Relaxed structures from a DFT study of these cases:
- the reaction Ru(tmm)(CO)3 → Ru(tmm)(CO)2* + CO (Ru(tmm)(CO)3 = tricarbonyl(trimethylenemethane)ruthenium) at a full inhibitor layer of butanal (bound by butanal → C4H8O*; 0.9 per nm²) on amorphous Si3N4 with 4.3 NH2 and 4.3 NH per nm²
- the reaction [C4H8O]* + Ru(tmm)(CO)3 → [C4H8O]Ru(tmm)(CO)2* + CO (Ru(tmm)(CO)3 = tricarbonyl(trimethylenemethane)ruthenium) at a full inhibitor layer of butanal (bound by butanal → C4H8O*; 0.9 per nm²) on amorphous Si3N4 with 4.3 NH2 and 4.3 NH per nm²
- the reaction N-H* + Ru(tmm)(CO)3 → N-Ru(CO)3(tmm·H)* (Ru(tmm)(CO)3 = tricarbonyl(trimethylenemethane)ruthenium) at a full inhibitor layer of butanal (bound by butanal → C4H8O*; 0.9 per nm²) on amorphous Si3N4 with 4.3 NH2 and 4.3 NH per nm²
- tricarbonyl(trimethylenemethane)ruthenium adsorbed on a full inhibitor layer of butanal (bound by butanal → C4H8O*; 0.9 per nm²) on amorphous Si3N4 with 4.3 NH2 and 4.3 NH per nm²

They can include metastable forms and reference structures, such as a clean host or a free molecule. Learned potentials proposed many of the starting structures, and made any amorphous part.

A slab (C11H42N46O4RuSi31), relaxed in r2SCAN+rVV10 with the first 39 atoms held:
135
Lattice="10.7284 0 0 0.5929 10.8538 0 0 0 30" pbc="T T F"
H 2.188 4.547 6
H 5.754 2.33 6.18
H 10.494 4.261 6.169
H 3.997 7.335 6.398
H 6.981 8.052 6.417
H 3.483 2.948 6.589
H 6.258 10.457 6.727
H 5.228 4.859 6.786
Si 1.007 4.577 6.898
H 1.956 8.568 7.009
H 10.335 1.802 7.178
N 3.734 6.919 7.282
Si 5.192 1.868 7.478
N 3.711 2.662 7.536
N 8.811 6.255 7.483
H 2.967 10.382 7.474
N 5.474 0.144 7.553
H 8.732 0.884 7.606
H 11.187 8.916 7.608
N 0.959 6.191 7.706
Si 7.428 7.49 7.714
N 8.138 0.096 7.828
Si 4.791 5.75 7.882
Si 2.231 7.385 7.867
N 10.335 8.554 8.019
N 1.193 3.546 8.275
Si 10.277 6.88 8.401
N 3.258 10.443 8.433
Si 10.619 2.415 8.501
N 6.178 6.616 8.522
Si 6.697 0.455 8.707
N 6.376 2.136 8.839
Si 2.889 3.427 8.774
Si 9.291 9.658 8.783
Si 8.696 4.95 8.914
N 7.897 8.588 8.904
N 9.094 3.269 8.985
N 3.942 4.813 9.137
N 2.371 7.853 9.543
Si 2.255 0.798 9.613
N 0.547 1.132 9.589
Si 3.47 9.262 9.633
Si 7.497 3.029 9.837
N 9.788 5.996 9.797
N 7.278 4.746 9.897
N 4.981 8.665 9.949
N 3.082 2.26 9.998
Si 6.628 8.942 10.011
Si 6.394 6.188 10.214
N 7.129 10.547 10.31
N 9.734 10.517 10.304
Si 3.897 5.079 10.819
N 3.37 10.552 10.821
Si 10.577 0.248 10.992
Si 1.979 7.084 11.121
N 4.978 6.264 11.206
N 6.851 7.64 11.169
N 2.287 5.352 11.304
Si 8.456 10.346 11.435
N 7.81 2.453 11.45
Si 10.007 5.792 11.462
Si 3.665 2.461 11.619
N 4.661 3.787 11.57
Si 4.809 7.944 11.572
N 10.486 4.158 11.811
N 0.402 7.07 11.825
N 0.909 9.702 12.014
N 3.103 8.01 12.068
N 8.905 8.813 12.082
N 4.772 1.274 12.203
Si 4.393 10.729 12.248
N 10.534 1.413 12.277
Si 9.451 2.786 12.267
H 5.116 4.019 12.446
Si 1.412 4.271 12.395
Si 6.486 1.75 12.527
N 8.658 6.073 12.497
Si 10.506 8.524 12.512
N 2.244 2.754 12.594
Si 7.852 7.573 12.57
N 5.219 9.29 12.619
N 7.434 0.36 12.854
Si 2.33 9.329 12.937
H 8.451 5.332 13.155
N 2.412 0.048 13.319
Si 1.316 1.427 13.266
H 5.969 9.193 13.308
H 7.834 10.585 13.621
N 6.234 2.822 13.833
N 9.058 3.184 13.915
N 1.208 4.842 14.026
H 0.685 5.702 14.145
N 7.248 8.032 14.118
H 7.021 3.302 14.248
O 4.353 5.402 14.209
O 10.345 8.396 14.176
H 9.805 3.739 14.322
H 5.433 2.7 14.431
H 2.091 7.549 14.411
N 1.943 8.553 14.443
H 8.899 2.376 14.507
H 8.097 8.451 14.503
H 2.037 4.862 14.604
C 5.213 5.993 14.674
N 0.866 1.61 14.92
H 5.934 10.506 14.918
C 0.671 8.867 15.026
H 0.59 9.962 15.089
H 0.542 2.521 15.214
H 1.602 1.301 15.542
H 4.201 8.99 15.59
H 7.58 10.396 15.622
C 8.069 5.998 15.793
Ru 6.424 6.972 15.783
C 6.51 10.36 15.83
O 9.081 5.487 15.924
C 4.845 8.557 16.349
H 0.811 7.218 16.383
C 0.491 8.268 16.409
H 5.693 0.348 16.495
H 10.151 8.259 16.647
C 6.113 9.124 16.57
H 4.329 8.033 17.144
H 2.289 9.179 17.136
C 5.774 5.976 17.25
C 7.078 8.465 17.371
H 8.083 8.873 17.369
C 1.258 9.041 17.472
H 0.83 10.047 17.552
O 5.408 5.329 18.123
H 6.793 7.982 18.297
H 1.706 7.372 18.783
C 1.236 8.357 18.832
H 10.939 8.211 19.182
H 1.764 8.943 19.586

A slab (C11H42N46O4RuSi31), relaxed in r2SCAN+rVV10 with the first 39 atoms held:
135
Lattice="10.7284 0 0 0.5929 10.8538 0 0 0 30" pbc="T T F"
H 2.188 4.547 6
H 5.754 2.33 6.18
H 10.494 4.261 6.169
H 3.997 7.335 6.398
H 6.981 8.052 6.417
H 3.483 2.948 6.589
H 6.258 10.457 6.727
H 5.228 4.859 6.786
Si 1.007 4.577 6.898
H 1.956 8.568 7.009
H 10.335 1.802 7.178
N 3.734 6.919 7.282
Si 5.192 1.868 7.478
N 3.711 2.662 7.536
N 8.811 6.255 7.483
H 2.967 10.382 7.474
N 5.474 0.144 7.553
H 8.732 0.884 7.606
H 11.187 8.916 7.608
N 0.959 6.191 7.706
Si 7.428 7.49 7.714
N 8.138 0.096 7.828
Si 4.791 5.75 7.882
Si 2.231 7.385 7.867
N 10.335 8.554 8.019
N 1.193 3.546 8.275
Si 10.277 6.88 8.401
N 3.258 10.443 8.433
Si 10.619 2.415 8.501
N 6.178 6.616 8.522
Si 6.697 0.455 8.707
N 6.376 2.136 8.839
Si 2.889 3.427 8.774
Si 9.291 9.658 8.783
Si 8.696 4.95 8.914
N 7.897 8.588 8.904
N 9.094 3.269 8.985
N 3.942 4.813 9.137
N 2.371 7.853 9.543
Si 2.255 0.799 9.612
N 0.547 1.132 9.588
Si 3.469 9.262 9.633
Si 7.497 3.029 9.837
N 9.788 5.996 9.797
N 7.278 4.746 9.897
N 4.981 8.665 9.95
N 3.082 2.26 9.998
Si 6.628 8.942 10.011
Si 6.394 6.188 10.213
N 7.129 10.547 10.31
N 9.734 10.518 10.303
Si 3.897 5.079 10.82
N 3.37 10.552 10.821
Si 10.578 0.247 10.991
Si 1.979 7.084 11.121
N 4.978 6.264 11.206
N 6.851 7.639 11.168
N 2.287 5.351 11.304
N 7.81 2.453 11.45
Si 8.456 10.346 11.435
Si 10.007 5.792 11.462
Si 3.665 2.46 11.619
N 4.661 3.787 11.571
Si 4.809 7.943 11.572
N 10.486 4.158 11.812
N 0.402 7.069 11.826
N 0.909 9.701 12.012
N 3.103 8.009 12.068
N 8.905 8.813 12.081
N 4.771 1.273 12.204
Si 4.392 10.728 12.249
N 10.534 1.412 12.276
Si 9.452 2.784 12.266
H 5.116 4.018 12.447
Si 1.412 4.27 12.394
Si 6.486 1.75 12.526
N 8.658 6.072 12.496
Si 10.506 8.525 12.511
N 2.244 2.752 12.593
Si 7.852 7.573 12.569
N 5.219 9.289 12.619
N 7.434 0.36 12.854
Si 2.329 9.327 12.937
H 8.448 5.331 13.153
N 2.411 0.046 13.32
Si 1.316 1.426 13.266
H 5.969 9.191 13.309
H 7.835 10.585 13.622
N 6.235 2.827 13.831
N 9.059 3.178 13.916
N 1.209 4.84 14.026
H 0.685 5.7 14.144
N 7.249 8.031 14.118
H 7.03 3.293 14.247
O 4.353 5.407 14.209
O 10.341 8.405 14.174
H 9.805 3.736 14.322
H 5.444 2.689 14.44
H 2.091 7.541 14.4
N 1.942 8.544 14.44
H 8.91 2.367 14.506
H 8.099 8.45 14.502
H 2.039 4.863 14.602
C 5.218 5.992 14.675
N 0.867 1.61 14.921
H 5.944 10.497 14.922
C 0.672 8.851 15.032
H 0.595 9.945 15.121
H 0.551 2.524 15.214
H 1.601 1.296 15.541
H 4.211 8.98 15.598
H 7.588 10.394 15.63
C 8.077 5.988 15.789
Ru 6.434 6.965 15.783
C 6.519 10.354 15.835
O 9.087 5.473 15.921
H 0.784 7.159 16.334
C 0.488 8.215 16.397
C 4.858 8.547 16.354
H 5.696 0.34 16.5
H 10.149 8.22 16.64
C 6.125 9.115 16.574
H 2.308 9.057 17.149
H 4.346 8.021 17.15
C 5.786 5.97 17.252
C 7.091 8.457 17.372
H 8.096 8.866 17.371
C 1.275 8.931 17.485
H 0.872 9.942 17.607
O 5.424 5.32 18.124
H 6.808 7.971 18.297
H 1.679 7.195 18.721
C 1.241 8.193 18.816
H 10.943 8.064 19.168
H 1.794 8.728 19.59

A slab (C11H42N46O4RuSi31), relaxed in r2SCAN+rVV10 with the first 39 atoms held:
135
Lattice="10.7284 0 0 0.5929 10.8538 0 0 0 30" pbc="T T F"
H 2.188 4.547 6
H 5.754 2.33 6.18
H 10.494 4.261 6.169
H 3.997 7.335 6.398
H 6.981 8.052 6.418
H 3.483 2.948 6.589
H 6.258 10.457 6.727
H 5.228 4.859 6.786
Si 1.007 4.577 6.898
H 1.956 8.568 7.009
H 10.335 1.802 7.178
N 3.734 6.919 7.282
Si 5.192 1.868 7.478
N 3.711 2.662 7.536
N 8.811 6.255 7.483
H 2.967 10.382 7.474
N 5.474 0.144 7.553
H 8.732 0.884 7.606
H 11.187 8.916 7.608
N 0.959 6.191 7.706
Si 7.428 7.49 7.714
N 8.138 0.096 7.828
Si 4.791 5.75 7.882
Si 2.231 7.385 7.867
N 10.335 8.554 8.019
N 1.193 3.546 8.275
Si 10.277 6.88 8.401
N 3.258 10.443 8.433
Si 10.619 2.415 8.501
N 6.178 6.616 8.522
Si 6.697 0.455 8.707
N 6.376 2.136 8.839
Si 2.889 3.427 8.774
Si 9.291 9.658 8.783
Si 8.696 4.95 8.914
N 7.897 8.588 8.904
N 9.094 3.269 8.985
N 3.942 4.813 9.137
N 2.371 7.853 9.543
Si 2.211 0.793 9.613
N 0.494 1.097 9.593
Si 3.47 9.264 9.635
Si 7.503 3.033 9.825
N 9.806 5.991 9.8
N 7.271 4.739 9.874
N 3.04 2.259 9.999
N 4.985 8.684 9.994
Si 6.642 8.923 10.012
Si 6.403 6.183 10.189
N 7.131 10.531 10.333
N 9.707 10.374 10.391
Si 3.886 5.124 10.82
N 3.325 10.548 10.823
Si 10.532 0.212 11.038
N 6.999 7.576 11.043
Si 1.943 7.112 11.134
N 4.996 6.294 11.204
N 2.268 5.388 11.302
N 7.818 2.49 11.437
Si 10.032 5.784 11.465
Si 8.401 10.293 11.536
Si 3.643 2.481 11.612
N 4.61 3.828 11.588
Si 4.769 7.955 11.597
N 10.518 4.152 11.808
N 11.093 7.109 11.878
N 3.086 8.031 12.061
N 4.774 1.302 12.153
N 0.84 9.704 12.157
Si 4.405 10.756 12.212
N 10.525 1.417 12.279
Si 9.458 2.799 12.269
Si 1.426 4.276 12.408
N 8.78 8.816 12.445
Si 6.48 1.815 12.502
H 5.07 4.021 12.476
N 8.702 6.017 12.509
Si 7.769 7.428 12.538
N 2.238 2.751 12.61
N 5.295 9.326 12.563
Si 10.449 8.51 12.696
N 7.42 0.439 12.868
Si 2.333 9.351 12.943
H 8.517 5.281 13.18
N 2.445 0.054 13.309
Si 1.312 1.414 13.268
H 5.462 9.146 13.546
H 7.903 10.802 13.741
N 6.202 2.944 13.769
H 6.3 6.203 13.825
N 6.599 7.172 13.795
N 9.066 3.221 13.907
N 1.268 4.872 14.029
H 7.03 3.391 14.147
H 0.815 5.765 14.171
H 9.798 3.769 14.349
H 2.285 7.488 14.343
O 10.437 8.387 14.418
N 2.073 8.477 14.409
H 8.764 2.476 14.525
H 5.598 2.616 14.511
H 7.344 9.405 14.59
H 2.045 4.749 14.662
H 6.824 7.462 14.737
N 0.835 1.501 14.905
H 0.157 2.175 15.221
C 0.935 8.758 15.176
H 9.676 10.817 15.181
H 0.863 9.839 15.34
H 1.574 1.381 15.583
C 7.278 9.509 15.675
H 6.301 9.179 16.034
O 8.355 5.538 16.19
C 8.615 6.659 16.182
C 9.24 10.681 16.178
C 7.76 10.811 16.201
H 1.04 6.945 16.33
Ru 9.038 8.527 16.292
C 0.958 8.025 16.501
C 6.42 0.878 16.825
H 9.181 0.434 16.912
H 5.345 0.761 16.913
H 3.032 8.392 16.879
H 10.761 8.177 17.122
H 6.875 1.739 17.302
C 2.082 8.527 17.404
H 1.956 9.605 17.546
C 8.384 8.614 17.979
H 2.251 6.743 18.626
C 2.104 7.819 18.75
O 7.971 8.66 19.055
H 1.164 7.965 19.288
H 2.91 8.195 19.379
O 9.469 0.441 23.183
C 9.96 0.334 24.19

A slab (C10H42N46O3RuSi31), relaxed in r2SCAN+rVV10 with the first 39 atoms held:
133
Lattice="10.7284 0 0 0.5929 10.8538 0 0 0 30" pbc="T T F"
H 2.188 4.547 6
H 5.754 2.33 6.18
H 10.494 4.261 6.169
H 3.997 7.335 6.398
H 6.981 8.052 6.417
H 3.483 2.948 6.589
H 6.258 10.457 6.727
H 5.228 4.859 6.786
Si 1.007 4.577 6.898
H 1.956 8.568 7.009
H 10.335 1.802 7.178
N 3.734 6.919 7.282
Si 5.192 1.868 7.478
N 3.711 2.662 7.536
N 8.811 6.255 7.483
H 2.967 10.382 7.474
N 5.474 0.144 7.553
H 8.732 0.884 7.606
H 11.187 8.916 7.608
N 0.959 6.191 7.706
Si 7.428 7.49 7.714
N 8.138 0.096 7.828
Si 4.791 5.75 7.882
Si 2.231 7.385 7.867
N 10.335 8.554 8.019
N 1.193 3.546 8.275
Si 10.277 6.88 8.401
N 3.258 10.443 8.433
Si 10.619 2.415 8.501
N 6.178 6.616 8.522
Si 6.697 0.455 8.707
N 6.376 2.136 8.839
Si 2.889 3.427 8.774
Si 9.291 9.658 8.783
Si 8.696 4.95 8.914
N 7.897 8.588 8.904
N 9.094 3.269 8.985
N 3.942 4.813 9.137
N 2.371 7.853 9.543
Si 2.212 0.793 9.613
N 0.494 1.096 9.593
Si 3.47 9.264 9.635
Si 7.503 3.033 9.825
N 9.806 5.991 9.8
N 7.271 4.739 9.874
N 3.041 2.259 9.999
N 4.985 8.684 9.99
Si 6.642 8.923 10.011
Si 6.402 6.183 10.189
N 7.131 10.531 10.333
N 9.707 10.375 10.391
Si 3.885 5.123 10.82
N 3.326 10.547 10.823
Si 10.532 0.212 11.037
N 6.995 7.577 11.045
Si 1.944 7.112 11.134
N 4.996 6.293 11.205
N 2.267 5.388 11.301
N 7.818 2.489 11.437
Si 10.033 5.784 11.465
Si 8.401 10.293 11.535
Si 3.643 2.481 11.612
N 4.61 3.828 11.588
Si 4.769 7.956 11.594
N 10.519 4.152 11.807
N 11.094 7.109 11.878
N 3.086 8.031 12.059
N 4.774 1.303 12.153
N 0.84 9.705 12.155
Si 4.405 10.756 12.213
N 10.525 1.417 12.279
Si 9.458 2.799 12.269
Si 1.426 4.276 12.408
N 8.781 8.816 12.443
Si 6.48 1.814 12.502
H 5.07 4.02 12.477
N 8.705 6.019 12.509
Si 7.77 7.428 12.538
N 2.238 2.751 12.609
N 5.294 9.327 12.561
Si 10.45 8.51 12.695
N 7.419 0.438 12.868
Si 2.334 9.351 12.94
H 8.514 5.281 13.177
N 2.445 0.054 13.309
Si 1.312 1.414 13.268
H 5.472 9.143 13.54
H 7.9 10.799 13.74
N 6.203 2.945 13.768
H 6.267 6.216 13.795
N 6.6 7.175 13.796
N 9.066 3.22 13.907
N 1.269 4.87 14.03
H 7.032 3.392 14.143
H 0.82 5.764 14.176
H 9.795 3.771 14.349
H 2.284 7.491 14.347
O 10.438 8.39 14.418
N 2.073 8.48 14.408
H 8.765 2.475 14.525
H 5.603 2.614 14.513
H 7.339 9.395 14.586
H 2.042 4.737 14.666
H 6.847 7.424 14.744
N 0.836 1.504 14.906
H 0.164 2.183 15.221
C 0.935 8.768 15.172
H 9.672 10.826 15.178
H 0.863 9.85 15.327
H 1.576 1.381 15.582
C 7.278 9.502 15.67
H 6.306 9.165 16.034
O 8.398 5.534 16.195
C 8.637 6.66 16.183
C 9.234 10.685 16.173
C 7.753 10.807 16.194
H 1.051 6.967 16.344
Ru 9.043 8.532 16.292
C 0.961 8.047 16.505
C 6.409 0.87 16.818
H 9.17 0.438 16.91
H 5.334 0.747 16.904
H 3.031 8.437 16.878
H 10.763 8.198 17.124
H 6.858 1.735 17.294
C 2.081 8.568 17.402
H 1.944 9.647 17.532
C 8.389 8.615 17.981
H 2.271 6.801 18.644
C 2.109 7.875 18.755
O 7.971 8.659 19.054
H 1.168 8.016 19.292
H 2.911 8.269 19.381
